Relaxed point defects in CuGa2PO6 (C2)

Each is one defect in a periodic cell, named by the atoms that it adds and removes. Nearby atoms may have rearranged, and its site needn't be the most stable one. Unless it was free, the lattice is the bulk crystal's, which may come from another functional.

O in place of one Cu atom (Cu7Ga16O49P8, charge -1), loosely relaxed in r2SCAN:
80
Lattice="0 10.6676 0 0.0629 0 -11.4012 -8.9734 5.3338 -5.728" pbc="T T T"
Ga -6.719 6.669 -15.289
Ga -6.502 12.097 -15.307
O -6.344 8.397 -14.748
O -6.348 13.801 -14.621
Cu -4.549 3.129 -14.297
Cu -8.907 11.065 -14.228
O -7.893 5.715 -14.127
O -7.108 11.059 -13.918
O -6.458 5.971 -13.435
Ga -6.84 9.357 -13.269
Ga -6.948 14.818 -13.198
O -3.975 11.312 -12.595
O -3.943 5.887 -12.519
O -8.402 8.674 -12.54
O -8.494 14.093 -12.482
O -1.172 1.638 -11.915
O -5.551 4.02 -11.861
O -1.097 6.845 -11.888
O -5.55 9.464 -11.922
P -4.452 4.977 -11.384
P -8.938 7.777 -11.413
P -4.432 10.401 -11.441
O -7.842 12.217 -10.956
O -3.277 4.13 -10.882
O -7.818 6.877 -10.888
O -3.255 9.558 -10.949
O -0.428 3.372 -10.268
O -0.414 8.632 -10.279
O -4.971 11.281 -10.298
O -4.986 5.876 -10.25
Ga -6.53 12.034 -9.661
Ga -6.515 6.68 -9.601
Ga -1.925 9.457 -9.6
Ga -2.008 4 -9.54
O -1.538 11.066 -8.979
O -6.234 8.344 -8.904
O -6.206 13.666 -8.918
O -1.729 5.662 -8.824
Cu -4.441 8.425 -8.618
Cu -4.423 2.981 -8.497
O -2.657 8.381 -8.286
O -7.192 11.023 -8.289
O -2.631 2.98 -8.17
O -7.21 5.672 -8.242
Ga -6.905 9.38 -7.551
Ga -2.224 11.942 -7.594
Ga -6.913 14.673 -7.568
Ga -2.431 6.739 -7.526
O -8.517 8.719 -6.919
O -3.863 11.308 -6.886
O -8.485 13.944 -6.923
O -4.037 6.092 -6.84
O -5.613 4.183 -6.265
O -1.101 1.548 -6.153
O -1.162 6.929 -6.178
O -5.619 9.599 -6.241
P -4.551 5.151 -5.728
P -0.014 7.806 -5.665
P -4.464 10.478 -5.747
O -7.884 6.882 -5.37
O -7.823 12.173 -5.28
O -3.372 4.305 -5.238
O -3.38 9.535 -5.199
O -0.5 3.352 -4.553
O -5.174 5.979 -4.6
O -4.988 11.41 -4.634
O -0.529 8.627 -4.463
Ga -2.096 4.05 -3.928
Ga -2.128 9.339 -3.851
O -1.803 5.69 -3.182
O -1.813 10.997 -3.162
Cu -4.614 8.32 -2.974
Cu -0.011 5.738 -2.87
Cu -0.025 0.384 -2.846
O -2.816 3.02 -2.602
O -2.84 8.301 -2.52
Ga -2.475 6.667 -1.785
Ga -2.485 12.068 -1.844
P -0.047 2.481 -0.04
P -0.002 7.739 -0.019

O in place of one Cu atom (Cu7Ga16O49P8, charge -3), loosely relaxed in r2SCAN:
80
Lattice="0 10.6676 0 0.0629 0 -11.4012 -8.9734 5.3338 -5.728" pbc="T T T"
P -8.909 13.428 -17.072
Ga -6.61 6.687 -15.263
Ga -6.553 12.153 -15.255
O -6.158 13.778 -14.551
O -6.211 8.339 -14.543
Cu -4.373 3.116 -14.224
Cu -4.417 8.32 -14.241
O -7.375 5.756 -13.958
O -7.256 11.029 -14.006
Ga -6.954 4.182 -13.276
Ga -6.796 9.446 -13.217
O -3.87 11.374 -12.633
O -8.323 13.807 -12.641
O -8.363 8.812 -12.494
O -3.758 5.824 -12.383
O -5.645 4.234 -11.924
O -5.486 9.609 -11.911
O -1.105 7.186 -11.741
P -8.847 7.887 -11.363
P -4.384 10.575 -11.414
P -4.403 4.903 -11.317
O -7.645 7.027 -10.919
O -7.962 12.076 -10.891
O -3.434 3.834 -10.846
O -3.268 9.776 -10.784
O -0.473 3.319 -10.491
O -5.028 11.555 -10.428
O -0.332 9.137 -10.319
O -4.881 5.805 -10.154
Ga -6.377 6.746 -9.607
Ga -6.584 12.125 -9.647
Ga -2.123 3.226 -9.482
O -1.964 1.219 -9.421
Ga -1.855 9.818 -9.361
O -1.807 5.101 -8.962
O -2.486 7.925 -8.967
Cu -4.245 8.302 -8.898
O -6.067 8.429 -8.94
O -6.236 13.751 -8.901
Cu -0.03 5.372 -8.775
Cu -8.919 5.715 -8.719
Cu -8.896 11.128 -8.439
Cu -4.506 2.933 -8.259
O -7.147 5.779 -8.264
O -7.09 11.067 -8.233
Ga -2.314 6.489 -7.874
O -2.778 2.951 -7.721
Ga -6.795 9.383 -7.572
O -1.707 10.073 -7.57
Ga -6.82 4.145 -7.521
Ga -2.227 11.811 -7.49
O -8.399 8.625 -7.043
O -3.902 6.067 -6.874
O -8.437 14.137 -6.941
O -4.054 11.349 -6.737
O -1.166 6.82 -6.371
O -1.012 1.676 -6.055
O -5.587 4.322 -6.142
O -5.772 9.593 -6.073
P -8.906 7.742 -5.876
P -0.035 7.678 -5.821
P -4.433 5.252 -5.696
P -4.581 10.467 -5.632
O -7.723 6.922 -5.361
O -7.851 12.497 -5.177
O -3.316 4.38 -5.113
O -3.532 9.474 -5.106
O -0.566 8.614 -4.714
O -5.005 6.165 -4.594
O -0.338 3.463 -4.457
O -5.064 11.343 -4.45
Ga -2.094 9.314 -3.977
Ga -1.972 4.117 -3.875
O -1.747 10.975 -3.306
O -1.706 5.725 -3.034
O -2.632 3.016 -2.572
O -2.686 8.34 -2.52
Ga -2.35 12.006 -1.916
Ga -2.376 6.749 -1.658
O -0.957 1.417 -0.716

O in place of one Cu atom (Cu7Ga16O49P8, charge -2, atomic moments summing to 0.9 μB), loosely relaxed in r2SCAN:
80
Lattice="0 10.6676 0 0.0629 0 -11.4012 -8.9734 5.3338 -5.728" pbc="T T T"
Ga -6.52 12.16 -15.256
Ga -6.635 6.673 -15.241
O -6.209 8.327 -14.541
O -6.156 13.781 -14.535
Cu -4.375 3.132 -14.205
Cu -4.416 8.311 -14.248
O -7.244 11.009 -14.037
O -7.414 5.741 -13.947
Ga -6.963 4.178 -13.254
Ga -6.784 9.44 -13.215
O -3.856 11.365 -12.592
O -8.342 13.801 -12.639
O -8.379 8.82 -12.533
O -3.766 5.829 -12.378
O -5.665 4.26 -11.888
O -5.5 9.62 -11.884
O -1.142 7.175 -11.709
P -8.861 7.892 -11.402
P -4.387 10.568 -11.385
P -4.416 4.933 -11.301
P 0.049 8.064 -11.341
O -7.651 7.054 -10.939
O -7.932 12.077 -10.895
O -3.454 3.862 -10.807
O -3.29 9.736 -10.741
O -0.471 3.366 -10.513
O -5.003 11.543 -10.376
O -0.326 9.149 -10.346
O -4.878 5.859 -10.143
Ga -6.418 6.738 -9.618
Ga -6.579 12.121 -9.639
Ga -2.101 3.261 -9.516
O -1.934 1.238 -9.438
Ga -1.803 9.909 -9.441
O -1.795 5.139 -8.943
O -2.439 7.929 -8.874
Cu -4.17 8.325 -8.857
O -6.001 8.378 -8.901
O -6.216 13.735 -8.873
Cu -0.019 5.408 -8.831
Cu -8.945 5.715 -8.721
Cu -8.908 11.11 -8.454
O -7.177 5.769 -8.272
O -7.1 11.039 -8.253
Cu -4.482 2.954 -8.244
O -2.743 2.977 -7.759
Ga -2.318 6.465 -7.793
Ga -6.789 9.37 -7.582
O -1.734 10.059 -7.631
Ga -6.859 4.138 -7.529
Ga -2.231 11.821 -7.502
O -8.386 8.608 -7.056
O -8.441 14.064 -6.953
O -3.933 6.084 -6.862
O -4.026 11.383 -6.754
O -1.141 6.774 -6.342
O -5.585 4.292 -6.186
O -1 1.649 -6.106
O -5.72 9.597 -6.121
P -8.908 7.751 -5.879
P -0.023 7.665 -5.806
P -4.46 5.236 -5.696
P -4.548 10.48 -5.655
O -7.746 6.925 -5.338
O -3.33 4.37 -5.137
O -3.49 9.493 -5.144
O -7.897 12.456 -5.124
O -0.564 8.593 -4.7
O -5.045 6.123 -4.586
O -0.375 3.455 -4.5
O -5.045 11.346 -4.473
Ga -2.09 9.308 -3.967
Ga -1.99 4.12 -3.888
O -1.767 10.983 -3.31
O -1.716 5.729 -3.051
O -2.635 3.03 -2.566
O -2.691 8.34 -2.514
Ga -2.359 12.015 -1.918
Ga -2.377 6.741 -1.664
O -0.978 1.437 -0.703

O in place of one P atom (Cu8Ga16O49P7, charge -1), loosely relaxed in r2SCAN:
80
Lattice="0 10.6676 0 0.0629 0 -11.4012 -8.9734 5.3338 -5.728" pbc="T T T"
Ga -6.493 12.035 -15.318
O -6.111 8.29 -14.595
O -6.26 13.663 -14.558
O -7.169 5.708 -14.41
Cu -4.478 3.115 -14.262
O -7.271 10.891 -14.121
Ga -6.963 4.203 -13.383
Ga -6.846 9.308 -13.298
Ga -2.467 1.552 -12.985
O -3.889 6.086 -12.644
O -8.446 8.693 -12.612
O -4.069 11.419 -12.47
O -8.37 13.99 -12.543
O -5.774 4.552 -12.006
O -1.002 6.876 -12.001
O -5.67 9.566 -11.896
P -4.518 5.264 -11.509
P -8.913 7.775 -11.47
P 0.053 7.799 -11.393
P -4.528 10.441 -11.372
P -8.908 13.101 -11.41
O -1.781 2.11 -11.302
O -0.397 2.309 -11.265
O -3.52 4.212 -11.029
O -7.745 6.911 -10.998
O -3.349 9.529 -10.991
O -7.822 12.188 -10.828
O -4.906 6.203 -10.358
O -0.564 8.587 -10.231
O -5.021 11.224 -10.152
O -0.299 3.835 -10.04
Ga -2.13 3.896 -9.845
Ga -6.51 6.738 -9.606
Ga -2.149 9.321 -9.594
Ga -6.629 11.818 -9.416
Cu 0.031 0.486 -8.95
O -1.844 5.627 -9.012
Cu -0.047 5.356 -8.947
O -1.774 10.978 -8.934
O -6.273 8.26 -8.674
O -6.28 13.485 -8.744
Cu -4.485 2.943 -8.583
O -7.169 5.495 -8.452
Cu -8.945 5.798 -8.365
Cu -4.485 8.389 -8.379
O -2.69 2.983 -8.348
O -2.674 8.342 -8.153
Cu -8.857 10.539 -8.167
O -7.106 10.765 -8.021
Ga -2.326 6.641 -7.566
Ga -2.353 12.04 -7.565
Ga -6.815 14.677 -7.482
O -8.769 9.065 -7.116
Ga -6.951 8.685 -6.952
O -3.895 5.96 -6.867
O -3.948 11.427 -6.863
O -8.439 14.113 -6.765
O -1.025 6.839 -6.251
O -1.063 1.521 -6.234
O -5.557 4.215 -6.137
O -5.456 9.554 -6.089
O -6.889 7.145 -5.947
P -4.353 5.066 -5.705
P -4.397 10.546 -5.679
O -3.193 4.113 -5.347
O -3.144 9.813 -5.171
O -7.855 12.237 -5.214
O -0.454 3.303 -4.579
O -0.495 8.667 -4.567
O -4.933 11.464 -4.554
O -4.713 5.887 -4.461
Ga -6.395 6.808 -4.28
Ga -2.027 4.004 -3.931
Ga -1.943 9.54 -3.807
O -1.576 5.594 -3.131
Cu -4.4 8.407 -2.9
O -1.761 11.099 -2.821
O -2.616 8.379 -2.57
O -2.761 3.082 -2.542
Ga -2.36 6.711 -1.91

Cu in place of one O atom (Cu9Ga16O47P8, charge +1), loosely relaxed in r2SCAN:
80
Lattice="0 10.6676 0 0.0629 0 -11.4012 -8.9734 5.3338 -5.728" pbc="T T T"
Ga -6.613 6.54 -15.382
Ga -6.432 12.147 -15.413
O -6.268 13.802 -14.635
Cu -8.548 5.486 -14.365
Cu -8.919 11.089 -14.41
Cu -4.486 3.129 -14.25
O -6.355 8.055 -14.221
Cu -4.537 8.254 -14.14
O -7.114 11.049 -14.109
Ga -6.879 9.525 -13.187
Ga -6.991 14.712 -13.203
Cu -6.888 6.452 -13.013
O -3.974 5.974 -12.568
O -3.955 11.352 -12.585
O -8.515 13.841 -12.594
O -8.511 8.918 -12.51
O -1.119 1.554 -11.919
O -5.604 4.168 -11.909
O -5.592 9.592 -11.865
O -1.111 6.934 -11.849
P -8.913 7.875 -11.461
P -4.451 5.062 -11.412
P -4.43 10.491 -11.407
O -7.604 7.044 -11.145
O -3.296 4.174 -10.958
O -3.274 9.606 -10.927
O -7.849 12.102 -10.937
O -0.438 3.298 -10.262
O -4.965 5.958 -10.273
O -0.382 8.734 -10.277
O -4.928 11.386 -10.262
Ga -2.027 3.992 -9.608
Ga -6.506 6.739 -9.601
Ga -2.001 9.344 -9.607
Ga -6.541 12.041 -9.616
O -1.749 5.655 -8.923
O -6.252 8.405 -8.916
O -6.227 13.712 -8.947
O -1.436 10.893 -8.809
Cu -4.443 2.999 -8.566
Cu -4.465 8.403 -8.569
O -2.647 2.914 -8.27
O -7.199 5.71 -8.272
O -2.676 8.316 -8.256
O -7.184 11.063 -8.214
Ga -2.275 11.945 -7.569
Ga -6.896 14.709 -7.574
Ga -2.403 6.653 -7.537
Ga -6.903 9.402 -7.521
O -4.008 5.973 -6.905
O -8.502 8.688 -6.91
O -3.855 11.214 -6.933
O -8.503 14.034 -6.941
O -0.957 1.547 -6.281
O -5.651 4.19 -6.198
O -5.653 9.59 -6.169
O -1.187 6.759 -6.142
P -8.966 13.156 -5.767
P -4.499 5.097 -5.743
P -0.034 7.659 -5.682
P -4.451 10.441 -5.74
O -7.838 6.876 -5.353
O -7.804 12.264 -5.319
O -3.341 4.226 -5.244
O -3.392 9.485 -5.189
O -4.912 11.441 -4.662
O -5.027 6.013 -4.608
O -0.48 3.225 -4.48
O -0.519 8.574 -4.544
Ga -2.072 4.035 -3.898
Ga -2.091 9.314 -3.89
O -1.781 5.683 -3.174
O -1.786 10.995 -3.234
Cu 0.001 0.398 -2.918
Cu 0.002 5.739 -2.829
O -2.757 3.016 -2.55
O -2.793 8.332 -2.52
Ga -2.439 12.027 -1.869
Ga -2.427 6.694 -1.794
P -0.034 2.448 -0.052

Cu in place of one O atom (Cu9Ga16O47P8, charge -1), loosely relaxed in r2SCAN:
80
Lattice="0 10.6676 0 0.0629 0 -11.4012 -8.9734 5.3338 -5.728" pbc="T T T"
P -8.896 13.082 -17.084
O -7.9 6.784 -16.454
Ga -6.41 6.989 -15.199
O -6.063 8.822 -15.211
Ga -6.524 11.881 -15.236
Cu -8.432 5.606 -14.576
O -6.284 13.558 -14.542
Cu -4.518 3.03 -14.173
Cu -8.913 10.96 -14.118
O -7.115 10.857 -13.842
Ga -6.769 9.054 -13.362
Ga -7.131 14.747 -13.373
Cu -7.007 6.601 -12.974
O -3.945 11.326 -12.554
O -8.486 13.653 -12.571
O -3.993 6.118 -12.531
O -8.583 8.974 -12.362
O -5.626 4.273 -12.023
O -1.107 1.534 -11.864
O -5.505 9.46 -11.918
O -1.149 6.943 -11.813
P -4.505 5.135 -11.457
P -4.432 10.402 -11.418
P 0.039 2.407 -11.344
O -3.33 4.26 -10.987
O -7.762 6.983 -11.044
O -3.217 9.608 -10.899
O -7.987 12 -10.767
O -0.489 3.392 -10.296
O -5.029 5.96 -10.262
O -4.978 11.286 -10.269
O -0.366 8.711 -10.236
Ga -2.063 4.107 -9.639
Ga -6.572 6.709 -9.592
Ga -1.953 9.392 -9.558
Ga -6.558 11.968 -9.599
O -6.254 8.368 -8.93
O -1.407 10.981 -8.856
O -6.26 13.658 -8.948
O -1.721 5.704 -8.837
Cu -4.467 2.993 -8.621
Cu -4.448 8.384 -8.61
Cu -8.928 5.757 -8.51
O -2.668 2.969 -8.348
O -7.149 5.675 -8.19
O -2.663 8.362 -8.225
O -7.185 11.021 -8.154
Ga -2.225 1.358 -7.615
Ga -2.411 6.709 -7.47
Ga -6.857 9.353 -7.508
Ga -6.85 14.654 -7.525
O -3.842 11.385 -6.975
O -4.021 6 -6.883
O -8.415 13.916 -6.86
O -8.358 8.537 -6.818
O -5.4 9.516 -6.394
O -1.106 1.626 -6.174
O -5.601 4.174 -6.178
O -1.319 6.824 -5.978
P -4.383 10.51 -5.828
P -4.499 5.131 -5.7
P -0.033 2.579 -5.639
P -0.06 7.633 -5.613
O -3.212 9.68 -5.276
O -3.313 4.276 -5.217
O -7.886 12.115 -5.193
O -5.015 11.408 -4.76
O -5.029 6.023 -4.581
O -0.443 8.667 -4.525
O -0.545 3.215 -4.335
Ga -1.997 9.429 -3.899
Ga -2.128 4.07 -3.814
O -1.73 11.08 -3.16
O -1.798 5.71 -3.084
Cu -4.447 8.629 -3.127
Cu -0.011 5.719 -2.735
O -2.721 8.432 -2.533
O -2.785 3.069 -2.434
Ga -2.467 6.796 -1.773
Ga -2.454 12.063 -1.794

Cu in place of one Ga atom (Cu9Ga15O48P8, charge -2), loosely relaxed in r2SCAN:
80
Lattice="0 10.6676 0 0.0629 0 -11.4012 -8.9734 5.3338 -5.728" pbc="T T T"
Ga -6.554 12.055 -15.254
O -6.362 8.629 -14.837
O -6.356 13.756 -14.624
Cu -8.805 5.886 -14.407
O -7.1 5.879 -13.813
O -7.166 11.131 -13.793
Ga -6.961 4.196 -13.256
Ga -6.835 9.368 -13.286
O -4.011 11.331 -12.558
O -3.972 6.022 -12.528
O -8.394 8.705 -12.46
O -8.466 13.992 -12.504
O -1.114 6.901 -11.978
O -5.587 4.166 -11.924
O -1.27 1.706 -11.838
O -5.615 9.52 -11.845
P 0.022 2.433 -11.377
P -4.468 5.076 -11.427
P 0.04 7.736 -11.413
P -8.895 7.766 -11.366
P -4.475 10.428 -11.402
O -3.294 4.194 -10.975
O -7.784 6.815 -10.903
O -3.291 9.568 -10.931
O -7.873 12.181 -10.876
O -0.412 3.451 -10.284
O -0.483 8.619 -10.273
O -4.962 5.924 -10.237
O -4.966 11.315 -10.24
Ga -2.004 4.066 -9.645
Ga -6.519 6.661 -9.566
Ga -2.002 9.41 -9.589
Ga -6.551 12.019 -9.592
O -1.735 5.73 -8.923
O -6.223 8.327 -8.878
O -1.667 11.072 -8.944
O -6.247 13.685 -8.919
Cu -4.441 3.032 -8.62
Cu 0.037 5.759 -8.485
Cu -4.435 8.39 -8.544
Cu -8.942 5.707 -8.421
O -2.647 3.02 -8.297
O -7.137 5.663 -8.159
O -2.648 8.391 -8.203
O -7.17 10.999 -8.203
Ga -2.282 1.401 -7.538
Ga -2.386 6.708 -7.516
Ga -6.9 9.328 -7.493
Ga -6.81 14.669 -7.472
O -3.932 5.925 -6.891
O -8.483 8.621 -6.902
O -3.917 11.431 -6.9
O -8.406 13.964 -6.844
O -5.425 4.011 -6.26
O -5.519 9.583 -6.284
O -1.107 1.581 -6.12
O -1.177 6.898 -6.119
P -4.454 10.545 -5.76
P -4.289 4.932 -5.749
P -0.011 7.781 -5.645
O -3.042 4.036 -5.5
O -8.002 6.787 -5.224
O -3.277 9.71 -5.243
O -7.906 12.123 -5.225
O -5.045 11.434 -4.656
O -4.664 5.613 -4.472
O -0.518 8.663 -4.483
O -0.398 3.264 -4.427
Ga -2.04 3.987 -3.954
Cu -6.169 6.754 -4.015
Ga -2.104 9.392 -3.855
O -1.768 5.627 -3.186
Cu -4.665 8.39 -3.066
Cu -4.617 3.154 -2.958
O -1.753 10.988 -3.05
Cu 0.013 5.678 -2.81
O -2.83 3.011 -2.625
O -2.873 8.299 -2.62
Ga -2.501 6.681 -1.887
Ga -2.515 12.089 -1.8

Cu in place of one Ga atom (Cu9Ga15O48P8, charge -1, atomic moments summing to 1 μB), loosely relaxed in r2SCAN:
80
Lattice="0 10.6676 0 0.0629 0 -11.4012 -8.9734 5.3338 -5.728" pbc="T T T"
O -7.963 6.797 -16.508
Ga -6.541 12.053 -15.293
Cu -6.121 6.726 -15.24
O -6.325 8.521 -14.69
O -6.327 13.751 -14.653
Cu -8.737 5.91 -14.559
O -7.077 5.852 -13.81
O -7.157 11.104 -13.849
Ga -6.914 4.148 -13.26
Ga -6.884 9.391 -13.221
O -3.98 6.045 -12.555
O -4.005 11.342 -12.568
O -8.436 8.703 -12.468
O -8.45 14.027 -12.542
O -5.578 4.184 -11.927
O -1.128 6.918 -11.938
O -5.593 9.518 -11.867
O -1.249 1.678 -11.814
P -4.461 5.105 -11.437
P -8.918 7.738 -11.379
P 0.042 7.757 -11.412
P -4.464 10.44 -11.41
P 0.015 2.438 -11.344
O -3.282 4.235 -10.986
O -7.782 6.812 -10.934
O -3.278 9.583 -10.943
O -7.844 12.198 -10.935
O -0.431 3.477 -10.285
O -4.966 5.953 -10.254
O -0.456 8.649 -10.264
O -4.973 11.314 -10.249
Ga -2.029 4.076 -9.63
Ga -6.53 6.671 -9.579
Ga -2.007 9.396 -9.594
Ga -6.561 12.023 -9.608
O -1.749 5.72 -8.88
O -6.255 8.353 -8.917
O -1.618 11.03 -8.911
O -6.261 13.693 -8.945
Cu -4.458 3.021 -8.631
Cu -4.466 8.403 -8.59
Cu 0.035 5.762 -8.502
Cu -8.931 5.731 -8.433
O -2.665 2.993 -8.307
O -2.687 8.384 -8.225
O -7.18 11.01 -8.209
O -7.13 5.69 -8.149
Ga -2.307 12.039 -7.554
Ga -2.412 6.722 -7.501
Ga -6.898 9.337 -7.506
Ga -6.833 14.672 -7.504
O -8.44 8.57 -6.871
O -3.923 11.377 -6.899
O -8.429 13.978 -6.862
O -3.959 5.964 -6.842
O -5.444 4.007 -6.287
O -5.548 9.553 -6.25
O -1.097 1.535 -6.165
O -1.161 6.937 -6.147
P -4.455 10.501 -5.75
P -4.338 4.937 -5.746
P 0.013 7.805 -5.679
O -3.096 4.064 -5.452
O -3.294 9.645 -5.228
O -7.894 12.145 -5.245
O -5.025 11.391 -4.633
O -4.789 5.612 -4.478
O -0.468 8.689 -4.509
O -0.436 3.22 -4.44
Ga -2.046 3.983 -3.935
Ga -2.052 9.403 -3.878
O -1.773 5.635 -3.189
O -1.741 11.008 -3.074
Cu -4.607 8.446 -2.98
Cu -4.593 3.121 -2.947
Cu 0.007 5.682 -2.821
O -2.812 3.017 -2.588
O -2.817 8.313 -2.628
Ga -2.475 6.691 -1.87
Ga -2.489 12.081 -1.79

Cu in place of one P atom (Cu9Ga16O48P7, charge -4), loosely relaxed in r2SCAN:
80
Lattice="0 10.6676 0 0.0629 0 -11.4012 -8.9734 5.3338 -5.728" pbc="T T T"
Ga -6.573 12.053 -15.339
O -6.209 8.163 -14.825
Cu -8.875 6.902 -14.711
O -6.195 13.639 -14.525
O -7.338 5.734 -14.15
Cu -4.416 2.888 -14.08
O -7.242 10.871 -14.128
Ga -6.922 9.184 -13.474
Ga -6.956 4.182 -13.359
Ga -2.309 11.78 -12.845
O -4.107 11.133 -12.729
O -8.557 8.736 -12.643
O -8.423 14.114 -12.559
O -3.843 5.992 -12.52
O -5.625 4.308 -12.022
O -5.806 9.456 -11.986
O -1.105 7.04 -11.816
P -4.688 10.399 -11.5
P -4.441 5.085 -11.432
O -1.608 11.332 -11.239
O -7.726 7.001 -11.115
O -3.389 4.106 -10.916
O -7.83 12.337 -10.886
O -3.618 9.525 -10.818
O -5.217 11.426 -10.498
O -4.95 5.975 -10.293
O -0.368 8.826 -10.236
O -0.445 3.217 -9.873
Ga -1.9 9.918 -9.94
Ga -6.561 6.679 -9.694
Ga -2.082 3.884 -9.547
Ga -6.578 12.245 -9.474
O -6.046 8.26 -8.955
O -1.886 5.628 -8.921
Cu -4.239 8.385 -8.793
Cu -0.07 5.572 -8.729
O -7.505 5.626 -8.623
O -6.431 13.853 -8.628
O -2.462 8.51 -8.533
O -1.425 10.961 -8.515
Cu -8.843 10.908 -8.4
Cu -4.656 3.058 -8.343
O -2.852 2.936 -8.164
O -7.022 10.978 -8.221
Ga -2.345 6.902 -7.677
Ga -6.832 9.231 -7.6
Ga -2.361 12.01 -7.436
O -8.479 8.573 -7.295
Ga -7.006 4.559 -7.226
O -8.536 14.138 -6.92
O -3.974 11.316 -6.836
O -3.696 6.073 -6.641
O -5.303 4.181 -6.312
O -1.089 6.998 -6.265
O -5.526 9.441 -6.222
O -1.186 1.649 -6.017
O -7.272 5.971 -5.915
P 0.025 2.527 -5.705
P 0.024 7.885 -5.709
P -4.478 10.42 -5.698
P -4.24 5.065 -5.627
Cu -8.806 7.32 -5.636
O -7.811 12.373 -5.314
O -3.131 4.124 -5.115
O -3.287 9.653 -5.106
O -0.502 8.772 -4.58
O -5.08 11.321 -4.607
O -0.373 3.413 -4.509
O -4.831 5.82 -4.417
Ga -6.632 6.47 -4.278
Ga -1.953 9.525 -3.767
Ga -1.992 3.843 -3.643
O -1.676 5.53 -2.99
Cu -4.492 8.232 -3.043
O -1.55 11.06 -2.949
O -2.713 8.309 -2.605
Cu -0.039 1.587 -2.371
O -2.698 2.809 -2.293
Ga -2.347 6.72 -1.789
P 0 7.959 -0.006

Cu in place of one P atom (Cu9Ga16O48P7, charge -3, atomic moments summing to 1 μB), loosely relaxed in r2SCAN:
80
Lattice="0 10.6676 0 0.0629 0 -11.4012 -8.9734 5.3338 -5.728" pbc="T T T"
Ga -6.563 12.06 -15.326
O -6.242 8.152 -14.816
Cu -8.868 6.918 -14.666
O -6.179 13.653 -14.523
O -7.363 5.717 -14.197
Cu -4.4 2.905 -14.077
O -7.236 10.869 -14.114
Ga -6.966 4.179 -13.353
Ga -6.898 9.197 -13.439
Ga -2.327 11.773 -12.872
O -8.553 8.657 -12.686
O -4.114 11.16 -12.701
O -8.42 14.097 -12.558
O -3.86 6.014 -12.538
O -5.641 4.337 -12.026
O -5.809 9.476 -11.947
O -1.097 7.042 -11.843
P -4.69 10.424 -11.469
P -4.446 5.105 -11.445
O -1.525 11.327 -11.3
O -7.726 6.971 -11.107
O -3.39 4.119 -10.947
O -7.836 12.316 -10.873
O -3.597 9.56 -10.806
O -5.204 11.445 -10.456
O -4.936 5.986 -10.29
O -0.37 8.811 -10.229
O -0.531 3.114 -9.973
Ga -1.885 9.906 -9.936
Ga -6.545 6.677 -9.689
Ga -2.117 3.899 -9.564
Ga -6.595 12.243 -9.455
O -1.865 5.626 -8.938
O -6.056 8.266 -8.941
Cu -4.243 8.401 -8.784
Cu -0.059 5.574 -8.711
O -7.5 5.645 -8.601
O -6.431 13.851 -8.616
O -2.464 8.524 -8.53
O -1.432 10.993 -8.527
Cu -8.86 10.893 -8.408
Cu -4.653 3.072 -8.342
O -2.845 2.953 -8.162
O -7.051 10.96 -8.208
Ga -2.328 6.912 -7.689
Ga -6.815 9.233 -7.575
Ga -2.391 12.011 -7.428
Ga -7.009 4.552 -7.226
O -8.426 8.493 -7.16
O -8.522 14.15 -6.897
O -4.001 11.32 -6.837
O -3.702 6.075 -6.684
O -5.334 4.22 -6.3
O -1.086 6.986 -6.268
O -5.539 9.443 -6.19
O -1.188 1.621 -6.02
O -7.327 6.048 -5.848
P 0.026 2.489 -5.712
P -4.215 5.071 -5.657
Cu -8.837 7.307 -5.66
P 0.025 7.873 -5.704
P -4.482 10.426 -5.687
P -8.97 13.282 -5.729
O -7.812 12.363 -5.298
O -3.112 4.115 -5.171
O -3.283 9.657 -5.117
O -0.5 8.756 -4.573
O -5.066 11.324 -4.584
O -0.363 3.393 -4.523
O -4.768 5.827 -4.423
Ga -6.535 6.442 -4.243
Ga -1.953 9.521 -3.784
Ga -2.004 3.844 -3.678
O -1.684 5.522 -3.002
Cu -4.519 8.261 -3.047
O -1.566 11.068 -2.973
O -2.736 8.319 -2.617
Cu -0.057 1.59 -2.435
O -2.679 2.812 -2.305
Ga -2.355 6.728 -1.807
